Relaxed structures from a DFT study of P substituting for Ni at the Σ11 (113)[1-10] symmetric tilt grain boundary in fluorite NiSi2

They can include metastable forms and reference structures, such as a clean host or a free molecule. Learned potentials proposed many of the starting structures, and made any amorphous part.

A periodic cell (Ni41PSi84), relaxed in r2SCAN with the first 21 atoms held:
126
Lattice="5.7128 -6.3158 0 5.7128 6.3158 0 0 0 23.3645" pbc="T T T"
Si 3.197 -3.366 0
Si 7.006 -3.366 0
Si 5.135 -1.866 0
Si 8.944 -1.866 0
Ni 1.745 0.496 0
Ni 5.553 0.496 0
Ni 9.362 0.496 0
Si 5.102 2.95 0
Si 7.039 4.45 0
Si 3.672 -0.09 1.33
Si 7.48 -0.09 1.33
Si 11.289 -0.09 1.33
Ni 3.865 -2.356 1.942
Ni 7.674 -2.356 1.942
Ni 5.769 3.96 1.942
Ni 3.865 -2.356 21.422
Ni 7.674 -2.356 21.422
Ni 5.769 3.96 21.422
Si 3.672 -0.09 22.034
Si 7.48 -0.09 22.034
Si 11.289 -0.09 22.034
Si 1.854 1.617 2.088
Si 5.668 1.619 2.088
Si 9.474 1.62 2.084
Si 3.836 3.423 3.049
Si 5.742 -2.889 3.066
Si 7.641 3.426 3.062
Ni 3.779 1.069 3.349
Ni 7.596 1.07 3.348
Ni 5.677 -5.243 3.353
Si 3.804 -1.201 3.874
Si 7.619 -1.201 3.861
Si 5.702 5.116 3.857
Si 1.871 0.518 4.566
Si 5.702 0.514 4.559
Si 9.498 0.499 4.575
Ni 9.524 -1.76 5.147
Ni 1.887 -1.735 5.146
Ni 5.733 -1.736 5.155
Si 3.779 2.26 5.332
Si 7.596 2.266 5.346
Si 5.678 -4.049 5.352
Si 3.804 -2.352 6.305
Si 5.694 4.005 6.344
Si 7.642 -2.307 6.353
Ni 5.709 1.681 6.546
Ni 9.488 1.674 6.534
Ni 1.847 1.692 6.556
Si 1.848 -0.594 7.124
Si 5.762 -0.595 7.129
Si 9.521 -0.553 7.103
Si 3.783 0.97 7.555
Si 5.665 -5.139 7.845
Si 7.609 1.172 7.852
Ni 3.8 -1.185 8.296
Ni 7.697 -1.103 8.413
Ni 5.666 5.216 8.396
Si 3.746 -3.484 8.62
Si 7.551 -3.434 8.634
Si 5.67 2.882 8.611
Si 1.895 -1.589 9.61
Si 5.74 -1.572 9.556
P 3.752 2.009 9.595
Ni 5.655 -3.903 9.747
Si 9.576 -1.35 9.821
Ni 7.497 2.406 9.756
Si 5.796 -6.136 10.397
Si 3.875 -0.147 10.424
Si 7.722 0.202 10.405
Si 6.274 -2.775 11.641
Si 4.138 3.336 11.593
Si 4.342 -4.254 11.693
Ni 2.011 -0.409 11.742
Ni 5.844 -0.42 11.688
Si 6.202 1.966 11.71
Si 8.163 3.465 11.696
Ni 9.613 -0.193 11.828
Si 2.048 1.869 12.37
Si 3.944 0.153 13.034
Si 5.797 -6.169 13.061
Si 7.701 0.216 13.067
Ni 5.744 -3.888 13.606
Ni 7.514 2.461 13.637
Ni 3.782 2.44 13.675
Si 1.924 -1.55 13.819
Si 5.758 -1.536 13.796
Si 9.563 -1.528 13.792
Si 3.795 -3.379 14.718
Si 7.619 -3.34 14.797
Si 5.685 2.977 14.791
Ni 3.839 -1.032 15.042
Ni 7.634 -1.016 15.05
Ni 5.737 5.319 15.072
Si 7.612 1.258 15.548
Si 5.713 -5.057 15.564
Si 3.838 1.234 15.587
Si 1.933 -0.485 16.278
Si 5.73 -0.484 16.284
Si 9.532 -0.474 16.27
Ni 1.908 1.775 16.815
Ni 5.718 1.769 16.845
Ni 9.517 1.779 16.809
Si 3.824 -2.238 17.042
Si 7.633 -2.225 17.067
Si 5.731 4.083 17.062
Si 5.707 -3.991 18.017
Si 3.807 2.325 18.031
Si 7.621 2.332 18.024
Ni 1.923 -1.676 18.237
Ni 5.725 -1.684 18.239
Ni 9.536 -1.675 18.231
Si 1.9 0.572 18.795
Si 5.706 0.566 18.807
Si 9.515 0.575 18.786
Si 3.816 -1.163 19.516
Si 7.625 -1.161 19.519
Si 5.721 5.154 19.516
Ni 5.697 -5.211 20.011
Ni 3.792 1.104 20.022
Ni 7.607 1.105 20.017
Si 5.744 -2.861 20.309
Si 3.839 3.459 20.307
Si 7.649 3.458 20.307
Si 1.865 1.629 21.281
Si 5.678 1.63 21.28
Si 9.487 1.63 21.278

A periodic cell (Ni41PSi84), relaxed in r2SCAN with the first 21 atoms held:
126
Lattice="5.7128 -6.3158 0 5.7128 6.3158 0 0 0 23.3645" pbc="T T T"
Si 3.197 -3.366 0
Si 7.006 -3.366 0
Si 5.135 -1.866 0
Si 8.944 -1.866 0
Ni 1.745 0.496 0
Ni 5.553 0.496 0
Ni 9.362 0.496 0
Si 5.102 2.95 0
Si 7.039 4.45 0
Si 3.672 -0.09 1.33
Si 7.48 -0.09 1.33
Si 11.289 -0.09 1.33
Ni 3.865 -2.356 1.942
Ni 7.674 -2.356 1.942
Ni 5.769 3.96 1.942
Ni 3.865 -2.356 21.422
Ni 7.674 -2.356 21.422
Ni 5.769 3.96 21.422
Si 3.672 -0.09 22.034
Si 7.48 -0.09 22.034
Si 11.289 -0.09 22.034
Si 1.859 1.624 2.086
Si 5.669 1.624 2.086
Si 9.477 1.625 2.083
Si 5.743 -2.871 3.061
Si 3.838 3.442 3.058
Si 7.646 3.444 3.057
Ni 5.683 -5.226 3.348
Ni 3.783 1.087 3.348
Ni 7.596 1.088 3.348
Si 3.811 -1.179 3.858
Si 7.621 -1.181 3.855
Si 5.711 5.136 3.852
Si 5.699 0.544 4.566
Si 9.504 0.539 4.573
Si 1.883 0.551 4.569
Ni 1.907 -1.7 5.138
Ni 5.729 -1.705 5.144
Ni 9.529 -1.716 5.136
Si 5.69 -4.015 5.343
Si 3.786 2.291 5.345
Si 7.601 2.304 5.338
Si 3.816 -2.278 6.313
Si 7.632 -2.268 6.338
Si 5.717 4.046 6.325
Ni 1.873 1.739 6.545
Ni 5.702 1.731 6.537
Ni 9.5 1.736 6.536
Si 1.902 -0.516 7.098
Si 5.735 -0.525 7.106
Si 9.535 -0.513 7.087
Si 5.685 -5.089 7.83
Si 3.793 1.171 7.775
Si 7.612 1.223 7.812
Ni 3.826 -1.076 8.305
Ni 5.712 5.265 8.348
Ni 7.674 -1.059 8.359
Si 3.754 -3.406 8.609
Si 7.587 -3.431 8.628
Si 5.641 2.884 8.598
Si 1.93 -1.557 9.548
Si 9.584 -1.77 9.553
Si 5.737 -1.585 9.569
Ni 5.633 -3.871 9.745
Ni 3.732 2.258 9.721
Ni 7.525 2.443 9.727
Si 7.619 0.203 10.241
Si 5.85 -6.133 10.302
Si 3.924 0.054 10.361
Si 4.305 -3.879 11.684
Si 6.454 -2.85 11.68
Ni 5.906 -0.47 11.682
Ni 1.954 -0.437 11.681
P 9.514 0.274 11.68
Si 2.494 1.851 11.684
Si 6.271 1.883 11.682
Si 4.432 3.343 11.681
Si 8.03 3.574 11.68
Si 3.925 0.052 13.004
Si 5.848 -6.134 13.059
Si 7.622 0.198 13.121
Ni 5.638 -3.873 13.619
Ni 3.736 2.254 13.645
Ni 7.531 2.44 13.634
Si 9.582 -1.775 13.81
Si 1.932 -1.559 13.814
Si 5.739 -1.587 13.795
Si 7.592 -3.432 14.737
Si 3.759 -3.409 14.755
Si 5.647 2.88 14.765
Ni 7.675 -1.062 15.005
Ni 5.712 5.261 15.01
Ni 3.827 -1.08 15.057
Si 5.687 -5.094 15.533
Si 3.797 1.167 15.59
Si 7.616 1.221 15.551
Si 1.903 -0.518 16.264
Si 5.738 -0.528 16.257
Si 9.538 -0.514 16.273
Ni 1.876 1.736 16.818
Ni 5.706 1.728 16.825
Ni 9.504 1.734 16.826
Si 7.632 -2.271 17.028
Si 5.717 4.044 17.037
Si 3.817 -2.28 17.053
Si 5.693 -4.016 18.02
Si 3.79 2.29 18.016
Si 7.604 2.303 18.026
Ni 1.906 -1.701 18.224
Ni 5.73 -1.705 18.222
Ni 9.531 -1.716 18.226
Si 1.883 0.55 18.796
Si 5.7 0.545 18.799
Si 9.506 0.539 18.792
Si 3.811 -1.177 19.505
Si 7.623 -1.181 19.509
Si 5.711 5.137 19.51
Ni 5.686 -5.225 20.016
Ni 3.785 1.089 20.015
Ni 7.599 1.09 20.018
Si 5.743 -2.873 20.303
Si 3.837 3.442 20.304
Si 7.645 3.443 20.305
Si 1.861 1.624 21.277
Si 5.671 1.624 21.277
Si 9.48 1.625 21.28

A periodic cell (Ni41PSi84), relaxed in r2SCAN with the first 21 atoms held:
126
Lattice="5.7128 -6.3158 0 5.7128 6.3158 0 0 0 23.3645" pbc="T T T"
Si 3.197 -3.366 0
Si 7.006 -3.366 0
Si 5.135 -1.866 0
Si 8.944 -1.866 0
Ni 1.745 0.496 0
Ni 5.553 0.496 0
Ni 9.362 0.496 0
Si 5.102 2.95 0
Si 7.039 4.45 0
Si 3.672 -0.09 1.33
Si 7.48 -0.09 1.33
Si 11.289 -0.09 1.33
Ni 3.865 -2.356 1.942
Ni 7.674 -2.356 1.942
Ni 5.769 3.96 1.942
Ni 3.865 -2.356 21.422
Ni 7.674 -2.356 21.422
Ni 5.769 3.96 21.422
Si 3.672 -0.09 22.034
Si 7.48 -0.09 22.034
Si 11.289 -0.09 22.034
Si 1.849 1.621 2.089
Si 5.665 1.623 2.082
Si 9.471 1.624 2.088
Si 5.733 -2.901 3.039
Si 3.831 3.437 3.069
Si 7.64 3.431 3.059
Ni 3.779 1.083 3.343
Ni 7.585 1.079 3.349
Ni 5.673 -5.249 3.351
Si 3.77 -1.188 3.843
Si 7.593 -1.187 3.844
Si 5.689 5.118 3.868
Si 1.88 0.511 4.557
Si 5.685 0.536 4.567
Si 9.485 0.536 4.585
Ni 1.884 -1.73 5.142
Ni 5.66 -1.746 5.091
Ni 9.495 -1.721 5.172
Si 5.66 -4.054 5.34
Si 3.779 2.273 5.34
Si 7.584 2.286 5.335
Si 7.559 -2.373 6.224
Si 3.777 -2.285 6.338
Si 5.71 4.045 6.36
Ni 1.867 1.677 6.517
Ni 5.685 1.746 6.541
Ni 9.47 1.722 6.573
Si 5.603 -0.504 6.988
Si 1.893 -0.543 7.116
Si 9.574 -0.516 7.103
Si 5.692 -5.101 7.842
Si 3.79 1.245 7.841
Si 7.574 1.373 7.873
Ni 3.81 -1.023 8.336
P 7.52 -0.957 8.274
Ni 5.714 5.275 8.377
Si 7.589 -3.474 8.574
Si 3.791 -3.377 8.646
Si 5.691 2.924 8.653
Si 1.956 -1.537 9.643
Ni 5.684 -3.884 9.745
Si 5.661 -1.582 9.655
Si 9.65 -1.515 9.774
Ni 3.74 2.475 9.75
Ni 7.588 2.458 9.811
Si 0.196 0.174 10.4
Si 3.97 0.204 10.356
Si 7.905 0.219 10.499
Si 4.438 -4.342 11.712
Si 6.401 -2.876 11.697
Si 2.576 -2.846 11.73
Ni 2.131 -0.4 11.725
Ni 5.955 -0.416 11.671
Si 2.536 1.949 11.743
Si 4.497 3.425 11.73
Ni 9.787 -0.366 11.823
Si 6.351 1.957 11.761
Si 4.013 0.158 13.038
Si 0.23 0.186 13.083
Si 7.809 0.178 13.085
Ni 5.704 -3.876 13.654
Ni 3.808 2.419 13.662
Ni 7.605 2.441 13.676
Si 9.616 -1.562 13.84
Si 1.984 -1.548 13.814
Si 5.803 -1.55 13.779
Si 3.826 -3.375 14.779
Si 7.636 -3.373 14.768
Si 5.728 2.946 14.787
Ni 3.875 -1.023 15.052
Ni 7.67 -1.025 15.064
Ni 5.784 5.294 15.088
Si 5.741 -5.069 15.567
Si 3.842 1.237 15.572
Si 7.648 1.244 15.578
Si 1.966 -0.485 16.287
Si 5.762 -0.488 16.282
Si 9.571 -0.485 16.282
Ni 1.924 1.765 16.841
Ni 9.541 1.762 16.85
Ni 5.732 1.761 16.851
Si 3.85 -2.244 17.052
Si 7.653 -2.244 17.056
Si 5.756 4.069 17.069
Si 5.73 -3.994 18.032
Si 3.824 2.323 18.032
Si 7.633 2.322 18.034
Ni 1.947 -1.686 18.244
Ni 5.747 -1.686 18.241
Ni 9.555 -1.685 18.238
Si 1.91 0.564 18.805
Si 5.718 0.562 18.809
Si 9.527 0.563 18.808
Si 3.834 -1.163 19.518
Si 7.641 -1.165 19.515
Si 5.737 5.151 19.514
Ni 5.711 -5.217 20.026
Ni 3.804 1.102 20.025
Ni 7.614 1.099 20.026
Si 5.748 -2.864 20.311
Si 3.843 3.453 20.31
Si 7.653 3.451 20.313
Si 1.878 1.631 21.283
Si 5.686 1.631 21.281
Si 9.494 1.632 21.281

A periodic cell (Ni41PSi84), relaxed in r2SCAN with the first 21 atoms held:
126
Lattice="5.7128 -6.3158 0 5.7128 6.3158 0 0 0 23.3645" pbc="T T T"
Si 3.197 -3.366 0
Si 7.006 -3.366 0
Si 5.135 -1.866 0
Si 8.944 -1.866 0
Ni 1.745 0.496 0
Ni 5.553 0.496 0
Ni 9.362 0.496 0
Si 5.102 2.95 0
Si 7.039 4.45 0
Si 3.672 -0.09 1.33
Si 7.48 -0.09 1.33
Si 11.289 -0.09 1.33
Ni 3.865 -2.356 1.942
Ni 7.674 -2.356 1.942
Ni 5.769 3.96 1.942
Ni 3.865 -2.356 21.422
Ni 7.674 -2.356 21.422
Ni 5.769 3.96 21.422
Si 3.672 -0.09 22.034
Si 7.48 -0.09 22.034
Si 11.289 -0.09 22.034
Si 1.848 1.627 2.083
Si 5.661 1.627 2.081
Si 9.451 1.627 2.086
Si 5.733 -2.86 3.06
Si 3.832 3.453 3.056
Si 7.64 3.452 3.067
Ni 5.661 -5.219 3.334
Ni 3.775 1.105 3.344
Ni 7.564 1.103 3.374
Si 3.783 -1.166 3.846
Si 5.688 5.147 3.847
Si 7.586 -1.168 3.852
Si 1.862 0.548 4.535
Si 5.662 0.576 4.598
Si 9.482 0.57 4.577
Ni 1.893 -1.689 5.134
Ni 5.678 -1.675 5.131
Ni 9.493 -1.688 5.129
Si 5.64 -3.988 5.323
Si 3.732 2.307 5.342
Si 7.543 2.322 5.372
Si 7.576 -2.275 6.3
Si 5.683 4.083 6.292
Si 3.789 -2.216 6.355
Ni 1.796 1.725 6.479
Ni 9.463 1.789 6.547
Ni 5.613 1.785 6.606
Si 1.857 -0.515 7.106
Si 5.675 -0.495 7.097
Si 9.484 -0.47 7.07
Si 5.664 -5.111 7.799
Si 7.572 1.222 7.794
Si 3.67 1.281 7.802
Ni 7.582 -1.046 8.282
Ni 5.64 5.219 8.331
Ni 3.767 -0.96 8.381
Si 3.843 -3.379 8.649
Si 7.729 -3.414 8.616
Si 5.677 2.929 8.637
Si 9.467 -1.483 9.546
Si 1.874 -1.646 9.572
Si 5.731 -1.605 9.558
Ni 5.788 -3.939 9.729
Ni 7.613 2.373 9.713
Si 0.146 0.089 10.336
Si 7.76 0.145 10.291
Si 3.978 -0.102 10.509
P 4.669 2.128 10.553
Si 4.445 -4.417 11.626
Si 6.543 -2.905 11.589
Si 3.275 3.539 11.62
Ni 2.078 -0.604 11.713
Ni 5.998 -0.637 11.733
Ni 9.637 -0.424 11.674
Si 8.272 3.361 11.674
Si 6.482 1.674 11.752
Si 2.042 1.518 12.506
Si 0.09 -0.055 12.984
Si 4.06 0.014 13.027
Si 7.821 0.055 13.083
Ni 5.819 -4.053 13.539
Ni 7.584 2.326 13.624
Ni 3.814 2.315 13.651
Si 1.978 -1.69 13.81
Si 5.825 -1.72 13.789
Si 9.607 -1.675 13.783
Si 3.871 -3.493 14.677
Si 5.725 2.859 14.743
Si 7.65 -3.462 14.798
Ni 3.894 -1.145 15.024
Ni 5.763 5.206 15.037
Ni 7.694 -1.142 15.054
Si 5.741 -5.172 15.547
Si 7.641 1.141 15.55
Si 3.87 1.128 15.579
Si 1.968 -0.576 16.243
Si 5.774 -0.571 16.262
Si 9.576 -0.563 16.274
Ni 1.929 1.686 16.809
Ni 5.741 1.69 16.828
Ni 9.546 1.699 16.787
Si 3.853 -2.323 17.033
Si 5.749 3.998 17.041
Si 7.663 -2.315 17.079
Si 5.728 -4.051 18.007
Si 3.83 2.266 18.016
Si 7.645 2.274 18.002
Ni 1.94 -1.737 18.213
Ni 5.747 -1.743 18.23
Ni 9.565 -1.738 18.237
Si 1.912 0.513 18.794
Si 5.723 0.512 18.802
Si 9.534 0.521 18.783
Si 3.83 -1.199 19.499
Si 7.641 -1.193 19.509
Si 5.741 5.12 19.505
Ni 5.709 -5.238 20.009
Ni 3.804 1.072 20.012
Ni 7.622 1.079 20.004
Si 5.746 -2.891 20.312
Si 3.845 3.425 20.312
Si 7.653 3.429 20.301
Si 1.875 1.624 21.274
Si 5.685 1.622 21.27
Si 9.493 1.623 21.274

A periodic cell (Ni41PSi84), relaxed in r2SCAN with the first 21 atoms held:
126
Lattice="5.7128 -6.3158 0 5.7128 6.3158 0 0 0 23.3645" pbc="T T T"
Si 3.197 -3.366 0
Si 7.006 -3.366 0
Si 5.135 -1.866 0
Si 8.944 -1.866 0
Ni 1.745 0.496 0
Ni 5.553 0.496 0
Ni 9.362 0.496 0
Si 5.102 2.95 0
Si 7.039 4.45 0
Si 3.672 -0.09 1.33
Si 7.48 -0.09 1.33
Si 11.289 -0.09 1.33
Ni 3.865 -2.356 1.942
Ni 7.674 -2.356 1.942
Ni 5.769 3.96 1.942
Ni 3.865 -2.356 21.422
Ni 7.674 -2.356 21.422
Ni 5.769 3.96 21.422
Si 3.672 -0.09 22.034
Si 7.48 -0.09 22.034
Si 11.289 -0.09 22.034
Si 1.866 1.625 2.084
Si 5.679 1.628 2.084
Si 9.499 1.627 2.09
Si 5.748 -2.869 3.065
Si 3.843 3.449 3.055
Si 7.653 3.451 3.057
Ni 3.788 1.102 3.346
Ni 7.612 1.089 3.337
Ni 5.715 -5.218 3.376
Si 3.826 -1.169 3.849
Si 7.635 -1.175 3.852
Si 5.733 5.142 3.853
Si 5.713 0.543 4.538
Si 1.914 0.568 4.601
Si 9.521 0.555 4.571
Ni 1.938 -1.686 5.125
Ni 5.731 -1.697 5.136
Ni 9.552 -1.702 5.129
Si 3.835 2.297 5.346
Si 7.643 2.318 5.322
Si 5.741 -4.003 5.375
Si 7.654 -2.251 6.297
Si 3.826 -2.244 6.336
Si 5.759 4.039 6.306
Ni 5.774 1.715 6.491
Ni 9.532 1.759 6.538
Ni 1.946 1.772 6.615
Si 1.934 -0.507 7.092
Si 5.766 -0.53 7.107
Si 9.547 -0.496 7.079
Si 5.705 -5.087 7.818
Si 7.636 1.167 7.798
Si 3.894 1.257 7.801
Ni 3.844 -1.003 8.347
Ni 5.753 5.282 8.283
Ni 7.71 -1.151 8.361
Si 3.705 -3.397 8.618
Si 7.542 -3.43 8.649
Si 5.534 2.915 8.621
Si 1.898 -1.625 9.58
Si 5.757 -1.594 9.554
Si 9.647 -1.508 9.596
Ni 5.568 -3.926 9.748
Ni 7.438 2.365 9.686
Si 5.75 -6.208 10.331
Si 7.671 0.115 10.335
P 2.939 1.968 10.43
Si 3.802 -0.156 10.476
Si 6.18 1.853 11.633
Si 4.289 3.348 11.584
Si 4.268 -4.42 11.653
Si 6.14 -2.799 11.667
Ni 5.762 -0.464 11.683
Ni 9.557 -0.456 11.692
Si 8.091 3.319 11.681
Ni 1.894 -0.666 11.775
Si 1.895 1.709 12.421
Si 11.421 -0.001 12.998
Si 3.84 0.061 13.031
Si 7.659 0.066 13.019
Ni 5.655 -4.02 13.577
Ni 7.481 2.292 13.629
Ni 3.696 2.352 13.654
Si 1.846 -1.72 13.831
Si 9.464 -1.651 13.771
Si 5.667 -1.62 13.786
Si 3.73 -3.482 14.718
Si 7.541 -3.432 14.794
Si 5.632 2.872 14.75
Ni 3.765 -1.129 15.031
Ni 7.555 -1.124 15.038
Ni 5.652 5.225 15.039
Si 5.655 -5.152 15.557
Si 3.775 1.149 15.571
Si 7.562 1.145 15.554
Si 1.859 -0.56 16.251
Si 5.665 -0.554 16.269
Si 9.465 -0.554 16.254
Ni 1.856 1.698 16.813
Ni 5.669 1.704 16.827
Ni 9.47 1.703 16.808
Si 3.781 -2.313 17.043
Si 5.683 4.013 17.045
Si 7.589 -2.301 17.067
Si 5.663 -4.041 18.011
Si 3.762 2.277 18.015
Si 7.575 2.28 18.012
Ni 1.88 -1.727 18.221
Ni 5.686 -1.732 18.231
Ni 9.497 -1.727 18.227
Si 1.87 0.522 18.797
Si 5.679 0.522 18.802
Si 9.489 0.527 18.792
Si 3.781 -1.192 19.503
Si 7.593 -1.189 19.509
Si 5.689 5.125 19.503
Ni 5.674 -5.234 20.011
Ni 3.77 1.079 20.013
Ni 7.582 1.082 20.013
Si 5.735 -2.887 20.311
Si 3.83 3.43 20.308
Si 7.639 3.431 20.305
Si 1.849 1.621 21.275
Si 5.659 1.622 21.275
Si 9.469 1.623 21.275

A periodic cell (Ni41PSi84), relaxed in r2SCAN with the first 21 atoms held:
126
Lattice="5.7128 -6.3158 0 5.7128 6.3158 0 0 0 23.3645" pbc="T T T"
Si 3.197 -3.366 0
Si 7.006 -3.366 0
Si 5.135 -1.866 0
Si 8.944 -1.866 0
Ni 1.745 0.496 0
Ni 5.553 0.496 0
Ni 9.362 0.496 0
Si 5.102 2.95 0
Si 7.039 4.45 0
Si 3.672 -0.09 1.33
Si 7.48 -0.09 1.33
Si 11.289 -0.09 1.33
Ni 3.865 -2.356 1.942
Ni 7.674 -2.356 1.942
Ni 5.769 3.96 1.942
Ni 3.865 -2.356 21.422
Ni 7.674 -2.356 21.422
Ni 5.769 3.96 21.422
Si 3.672 -0.09 22.034
Si 7.48 -0.09 22.034
Si 11.289 -0.09 22.034
Si 1.861 1.625 2.086
Si 5.668 1.626 2.088
Si 9.485 1.625 2.099
Si 5.747 -2.872 3.061
Si 3.839 3.437 3.061
Si 7.646 3.442 3.055
Ni 3.781 1.087 3.348
Ni 5.709 -5.218 3.379
Ni 7.587 1.091 3.356
Si 3.814 -1.182 3.856
Si 7.623 -1.176 3.851
Si 5.72 5.139 3.853
Si 5.686 0.544 4.575
Si 9.507 0.544 4.565
Si 1.907 0.55 4.605
Ni 1.914 -1.712 5.118
Ni 5.728 -1.71 5.134
Ni 9.541 -1.709 5.123
Si 5.721 -4.014 5.381
Si 3.807 2.288 5.356
Si 7.594 2.301 5.354
Si 3.812 -2.276 6.312
Si 7.643 -2.254 6.295
Si 5.734 4.031 6.317
Ni 9.505 1.734 6.534
Ni 1.937 1.748 6.616
Ni 5.696 1.717 6.557
Si 1.922 -0.531 7.08
Si 5.731 -0.531 7.101
Si 9.532 -0.511 7.078
Si 5.692 -5.099 7.804
Si 7.604 1.17 7.8
Si 3.83 1.264 8.008
Ni 3.818 -1.073 8.297
Ni 5.747 5.278 8.281
Ni 7.68 -1.121 8.353
Si 3.7 -3.441 8.618
Si 7.569 -3.402 8.599
Si 5.522 2.936 8.667
Si 5.697 -1.568 9.53
Si 1.924 -1.637 9.564
Si 9.646 -1.488 9.584
Ni 5.595 -3.94 9.734
Ni 7.428 2.361 9.699
Si 3.831 0.024 10.346
Si 0.1 0.107 10.309
Si 7.694 0.13 10.337
P 8.09 -3.667 10.8
Si 4.335 -4.432 11.64
Si 6.18 -2.74 11.621
Si 6.151 1.891 11.63
Si 4.298 3.462 11.623
Ni 1.996 -0.676 11.728
Ni 5.795 -0.434 11.663
Ni 9.624 -0.425 11.689
Si 8.148 3.307 11.666
Si 1.944 1.457 12.591
Si 0.029 -0.019 12.991
Si 3.93 0.053 13.005
Si 7.698 0.092 13.004
Ni 5.731 -3.982 13.531
Ni 7.493 2.303 13.614
Ni 3.735 2.335 13.678
Si 1.899 -1.727 13.814
Si 5.741 -1.603 13.783
Si 9.499 -1.647 13.776
Si 3.773 -3.483 14.681
Si 7.58 -3.411 14.789
Si 5.667 2.875 14.759
Ni 3.817 -1.13 15.018
Ni 7.605 -1.105 15.037
Ni 5.692 5.238 15.024
Si 5.681 -5.134 15.538
Si 7.589 1.162 15.547
Si 3.812 1.138 15.582
Si 1.9 -0.557 16.241
Si 5.704 -0.545 16.271
Si 9.506 -0.54 16.257
Ni 1.878 1.705 16.801
Ni 5.694 1.71 16.835
Ni 9.499 1.715 16.793
Si 3.811 -2.306 17.03
Si 5.71 4.023 17.04
Si 7.617 -2.293 17.065
Si 5.686 -4.038 18.006
Si 3.783 2.281 18.015
Si 7.604 2.285 18.008
Ni 1.907 -1.722 18.214
Ni 5.712 -1.73 18.228
Ni 9.522 -1.722 18.223
Si 1.884 0.527 18.79
Si 5.696 0.525 18.805
Si 9.505 0.533 18.782
Si 3.801 -1.191 19.5
Si 7.613 -1.186 19.509
Si 5.71 5.127 19.503
Ni 5.687 -5.232 20.006
Ni 3.78 1.08 20.012
Ni 7.6 1.084 20.009
Si 5.739 -2.884 20.308
Si 3.835 3.434 20.306
Si 7.645 3.436 20.301
Si 1.857 1.622 21.275
Si 5.67 1.623 21.273
Si 9.48 1.624 21.275
